Relaxed surfaces of Ti3InB (Pm-3m)

Miller indices refer to the conventional cell with roughly a = 4.3 Å. A slab's termination, or an adsorbate's site, needn't be the most stable one. Unless it was free, the lattice is the bulk crystal's, which may come from another functional.

A (100) slab (6 B, 6 In and 18 Ti atoms), relaxed in r2SCAN with the first 10 atoms held:
30
Lattice="6.0993 0 0 0 6.1201 0 0 0 25.5005" pbc="T T F"
Ti 0 3.019 11.67
In 3.05 3.019 11.67
In 0 6.079 11.67
Ti 3.05 6.079 11.67
Ti 1.525 1.478 13.83
Ti 4.574 1.478 13.83
B 0 3.008 13.83
Ti 1.525 4.538 13.83
Ti 4.574 4.538 13.83
B 3.05 6.068 13.83
Ti 0 3.048 7.4
Ti 3.05 6.108 7.4
In 3.05 3.025 7.47
In 0 6.085 7.47
Ti 1.526 1.492 9.494
Ti 4.573 1.492 9.494
B 0 3.022 9.526
Ti 1.523 4.552 9.494
Ti 4.576 4.552 9.494
B 3.05 6.082 9.526
Ti 0 2.998 16.006
In 3.05 2.995 15.952
In 0 6.055 15.952
Ti 3.05 6.058 16.006
Ti 1.532 1.451 18.015
Ti 4.568 1.451 18.015
Ti 1.518 4.511 18.015
Ti 4.581 4.511 18.015
B 0 2.977 18.273
B 3.05 6.037 18.273

A (111) slab (12 B, 12 In and 36 Ti atoms), relaxed in r2SCAN:
60
Lattice="6.0993 0 0 0 10.6124 0 0 0 29.6487" pbc="T T F"
B 0 7.073 7.413
In 0 3.469 8.54
In 3.05 8.829 8.548
Ti 1.48 6.169 8.564
Ti 4.62 6.169 8.564
Ti 0 8.809 8.575
Ti 1.603 0.875 8.66
Ti 4.496 0.875 8.66
Ti 3.05 3.427 8.68
B 0 0.008 9.815
B 3.05 5.259 9.803
Ti 3.05 7.055 11.035
Ti 0 1.741 11.096
In 3.05 1.742 11.146
Ti 1.52 4.402 11.062
Ti 4.579 4.402 11.062
In 0 7.055 11.09
Ti 1.518 9.708 11.075
Ti 4.582 9.708 11.075
B 0 3.518 12.32
B 3.05 8.813 12.31
Ti 1.516 2.632 13.589
Ti 4.584 2.632 13.589
Ti 0 5.279 13.577
In 3.05 5.285 13.563
Ti 1.526 7.933 13.572
Ti 4.573 7.933 13.572
In 0 10.58 13.574
Ti 3.05 10.572 13.587
B 3.05 1.741 14.824
B 0 7.047 14.824
Ti 1.516 0.849 16.06
Ti 4.583 0.849 16.06
In 0 3.513 16.074
Ti 3.05 3.522 16.062
Ti 1.526 6.161 16.077
Ti 4.573 6.161 16.077
Ti 0 8.814 16.071
In 3.05 8.809 16.086
B 3.05 5.281 17.339
B 0 10.576 17.328
In 3.05 1.74 18.503
Ti 0 1.74 18.553
Ti 1.518 4.386 18.574
Ti 4.582 4.386 18.574
In 0 7.039 18.559
Ti 3.05 7.039 18.614
Ti 1.52 9.692 18.587
Ti 4.579 9.692 18.587
B 0 3.474 19.834
B 3.05 8.834 19.845
Ti 3.05 0.054 20.968
Ti 1.603 2.606 20.989
Ti 4.496 2.606 20.989
In 0 0.012 21.108
Ti 0 5.285 21.074
In 3.05 5.265 21.1
Ti 1.479 7.924 21.085
Ti 4.62 7.924 21.085
B 0 7.021 22.236

A (110) slab (8 B, 8 In and 24 Ti atoms), relaxed in r2SCAN:
40
Lattice="6.1201 0 0 0.0415 8.6404 0 0 0 26.8986" pbc="T T F"
Ti 4.318 2.154 7.708
Ti 4.338 6.474 7.708
B 0.083 2.162 8.719
B 0.103 6.482 8.719
Ti 6.042 0.001 8.873
Ti 6.063 4.321 8.873
In 3.053 0.002 9.061
In 3.074 4.322 9.061
Ti 1.584 2.163 10.327
Ti 1.604 6.483 10.327
Ti 4.683 2.16 10.386
Ti 4.704 6.48 10.386
In 0.055 0.001 11.892
B 3.109 2.159 11.904
In 0.075 4.321 11.892
B 3.13 6.479 11.904
Ti 3.131 4.319 12.018
Ti 3.151 8.639 12.018
Ti 1.565 2.159 13.437
Ti 1.586 6.479 13.437
Ti 4.625 2.159 13.462
Ti 4.646 6.479 13.462
Ti 0.07 4.319 14.88
Ti 0.091 8.639 14.88
In 3.115 0.001 15.007
B 0.049 2.159 14.995
In 3.135 4.321 15.007
B 0.069 6.479 14.995
Ti 1.623 2.16 16.513
Ti 1.644 6.48 16.513
Ti 4.644 2.163 16.572
Ti 4.664 6.483 16.572
In 6.113 0.002 17.837
In 6.134 4.322 17.837
Ti 2.982 0.001 18.026
Ti 3.003 4.321 18.026
B 3.143 2.162 18.18
B 3.163 6.482 18.18
Ti 1.258 2.154 19.19
Ti 1.278 6.474 19.19

A (310) slab (16 B, 16 In and 48 Ti atoms), relaxed in r2SCAN with the first 24 atoms held:
80
Lattice="8.6405 0 0 -0.0588 13.6756 0 0 0 25.6182" pbc="T T F"
Ti 2.167 2.031 11.444
Ti 6.488 2.031 11.444
Ti 2.138 8.869 11.444
Ti 6.458 8.869 11.444
Ti 0 4.08 12.127
B 2.16 4.08 12.127
Ti 4.32 4.08 12.127
B 6.48 4.08 12.127
In -0.029 10.918 12.127
In 4.291 10.918 12.127
Ti 2.153 6.13 12.809
Ti 6.473 6.13 12.809
Ti 2.123 12.968 12.809
Ti 6.444 12.968 12.809
In 0.015 1.342 13.491
In 4.335 1.342 13.491
Ti -0.015 8.179 13.491
B 2.145 8.179 13.491
Ti 4.306 8.179 13.491
B 6.466 8.179 13.491
Ti 2.167 3.391 14.174
Ti 6.488 3.391 14.174
Ti 2.138 10.229 14.174
Ti 6.458 10.229 14.174
Ti 2.122 10.597 7.516
Ti 6.443 10.597 7.516
B 2.157 5.421 8.004
B 6.477 5.421 8.004
Ti -0.004 5.595 8.151
Ti 4.317 5.595 8.151
In -0.038 12.327 8.181
In 4.283 12.327 8.181
Ti 2.167 0.704 8.801
Ti 6.487 0.704 8.801
Ti 2.146 7.402 8.848
Ti 6.466 7.402 8.848
B 2.136 9.522 9.347
B 6.456 9.522 9.347
Ti -0.024 9.5 9.367
Ti 4.296 9.5 9.367
In 0.005 2.709 9.472
In 4.326 2.709 9.472
Ti 2.159 4.625 9.98
Ti 6.479 4.625 9.98
Ti 2.126 11.593 10.073
Ti 6.446 11.593 10.073
Ti 0.018 0.017 10.785
Ti 4.339 0.017 10.785
In -0.012 6.799 10.817
In 4.308 6.799 10.817
B 2.119 13.652 10.777
B 6.44 13.652 10.777
In 0.002 5.471 14.781
In 4.322 5.471 14.781
Ti -0.039 12.228 14.789
Ti 4.281 12.228 14.789
B 2.123 12.302 14.855
B 6.443 12.302 14.855
Ti 2.18 0.679 15.606
Ti 6.5 0.679 15.606
Ti 2.149 7.535 15.586
Ti 6.469 7.535 15.586
Ti 0.011 2.848 16.149
Ti 4.331 2.848 16.149
In -0.025 9.598 16.215
In 4.296 9.598 16.215
B 2.169 2.709 16.323
B 6.489 2.709 16.323
Ti 2.171 4.85 16.707
Ti 6.491 4.85 16.707
Ti 2.157 11.641 16.849
Ti 6.477 11.641 16.848
In 0.023 0.022 17.312
In 4.343 0.022 17.312
Ti 0.009 6.829 17.381
Ti 4.33 6.829 17.381
B 2.172 6.795 17.764
B 6.492 6.795 17.764
Ti 2.114 8.824 18.057
Ti 6.434 8.823 18.058
